Relaxed structures from a DFT study of these cases:
- Cu in place of one Pd atom in the top plane of the Pd(100) surface
- Cu in place of one Pd atom 1.9 Å below the Pd(100) surface
- Cu in place of one Pd atom 3.9 Å below the Pd(100) surface

They can include metastable forms, forms that only their symmetry keeps from distorting, and reference structures, such as a clean host or a free molecule. Many lattices were held, and may come from another functional. Learned potentials proposed many of the starting structures, and made any amorphous part.

A slab (1 Cu and 47 Pd atoms), relaxed in rev-vdW-DF2 with the first 16 atoms held:
48
Lattice="7.8173 0 0 0 7.8173 0 0 0 23.3" pbc="T T F"
Pd 0 0 5.5
Pd 3.909 0 5.5
Pd 1.954 1.954 5.5
Pd 5.863 1.954 5.5
Pd 0 3.909 5.5
Pd 3.909 3.909 5.5
Pd 1.954 5.863 5.5
Pd 5.863 5.863 5.5
Pd 1.954 0 7.454
Pd 5.863 0 7.454
Pd 0 1.954 7.454
Pd 3.909 1.954 7.454
Pd 1.954 3.909 7.454
Pd 5.863 3.909 7.454
Pd 0 5.863 7.454
Pd 3.909 5.863 7.454
Pd 0 0 9.402
Pd 3.909 0 9.402
Pd 1.954 1.955 9.401
Pd 5.863 1.957 9.405
Pd 3.911 3.909 9.405
Pd 7.815 3.909 9.405
Pd 1.954 5.864 9.401
Pd 5.863 5.861 9.404
Pd 1.954 0 11.361
Pd 5.863 0 11.354
Pd 0.002 1.952 11.36
Pd 3.906 1.952 11.36
Pd 1.954 3.909 11.354
Pd 5.863 3.909 11.369
Pd 0.002 5.866 11.359
Pd 3.906 5.865 11.36
Pd 0.008 0 13.319
Pd 3.9 0 13.319
Pd 1.954 1.946 13.318
Pd 5.863 1.949 13.31
Pd 0.005 3.909 13.311
Pd 3.903 3.909 13.312
Pd 1.954 5.871 13.317
Pd 5.863 5.868 13.31
Cu 1.954 -0.001 15.103
Pd 5.862 0 15.241
Pd 0.014 1.94 15.243
Pd 3.894 1.94 15.243
Pd 1.954 3.909 15.241
Pd 5.863 3.909 15.233
Pd 0.015 5.878 15.243
Pd 3.893 5.878 15.243

A slab (1 Cu and 47 Pd atoms), relaxed in rev-vdW-DF2 with the first 16 atoms held:
48
Lattice="7.8173 0 0 0 7.8173 0 0 0 23.3" pbc="T T F"
Pd 0 0 5.5
Pd 3.909 0 5.5
Pd 1.954 1.954 5.5
Pd 5.863 1.954 5.5
Pd 0 3.909 5.5
Pd 3.909 3.909 5.5
Pd 1.954 5.863 5.5
Pd 5.863 5.863 5.5
Pd 1.954 0 7.454
Pd 5.863 0 7.454
Pd 0 1.954 7.454
Pd 3.909 1.954 7.454
Pd 1.954 3.909 7.454
Pd 5.863 3.909 7.454
Pd 0 5.863 7.454
Pd 3.909 5.863 7.454
Pd 0 0 9.392
Pd 3.909 0 9.399
Pd 1.953 1.953 9.406
Pd 5.864 1.953 9.406
Pd 0 3.909 9.4
Pd 3.909 3.909 9.411
Pd 1.953 5.864 9.406
Pd 5.864 5.864 9.406
Pd 1.932 0 11.365
Pd 5.884 0 11.364
Pd 0 1.933 11.365
Pd 3.909 1.947 11.36
Pd 1.947 3.909 11.36
Pd 5.87 3.909 11.36
Pd 0 5.885 11.364
Pd 3.909 5.87 11.36
Cu 0 0 13.293
Pd 3.908 0 13.296
Pd 1.932 1.932 13.291
Pd 5.885 1.932 13.292
Pd 0 3.909 13.296
Pd 3.909 3.909 13.293
Pd 1.931 5.886 13.291
Pd 5.885 5.886 13.292
Pd 1.921 0 15.198
Pd 5.895 0 15.198
Pd 0 1.922 15.198
Pd 3.908 1.945 15.209
Pd 1.944 3.909 15.208
Pd 5.872 3.909 15.209
Pd -0.001 5.896 15.198
Pd 3.908 5.873 15.209

A slab (1 Cu and 47 Pd atoms), relaxed in rev-vdW-DF2 with the first 16 atoms held:
48
Lattice="7.8173 0 0 0 7.8173 0 0 0 23.3" pbc="T T F"
Pd 0 0 5.5
Pd 3.909 0 5.5
Pd 1.954 1.954 5.5
Pd 5.863 1.954 5.5
Pd 0 3.909 5.5
Pd 3.909 3.909 5.5
Pd 1.954 5.863 5.5
Pd 5.863 5.863 5.5
Pd 1.954 0 7.454
Pd 5.863 0 7.454
Pd 0 1.954 7.454
Pd 3.909 1.954 7.454
Pd 1.954 3.909 7.454
Pd 5.863 3.909 7.454
Pd 0 5.863 7.454
Pd 3.909 5.863 7.454
Pd 0.02 0 9.409
Pd 3.889 0 9.409
Pd 1.954 1.936 9.409
Pd 5.863 1.949 9.402
Pd 0.005 3.909 9.403
Pd 3.904 3.909 9.403
Pd 1.954 5.882 9.409
Pd 5.863 5.868 9.402
Cu 1.955 0 11.333
Pd 5.863 0 11.341
Pd 0.023 1.931 11.34
Pd 3.886 1.931 11.34
Pd 1.954 3.909 11.341
Pd 5.863 3.909 11.343
Pd 0.023 5.886 11.34
Pd 3.886 5.886 11.339
Pd 0.027 0 13.265
Pd 3.883 0 13.265
Pd 1.955 1.928 13.265
Pd 5.863 1.945 13.268
Pd 0.01 3.908 13.269
Pd 3.899 3.909 13.269
Pd 1.954 5.889 13.265
Pd 5.863 5.872 13.269
Pd 1.955 0 15.229
Pd 5.863 0 15.207
Pd 0.003 1.951 15.197
Pd 3.906 1.951 15.196
Pd 1.955 3.908 15.207
Pd 5.863 3.908 15.186
Pd 0.003 5.866 15.197
Pd 3.906 5.866 15.197
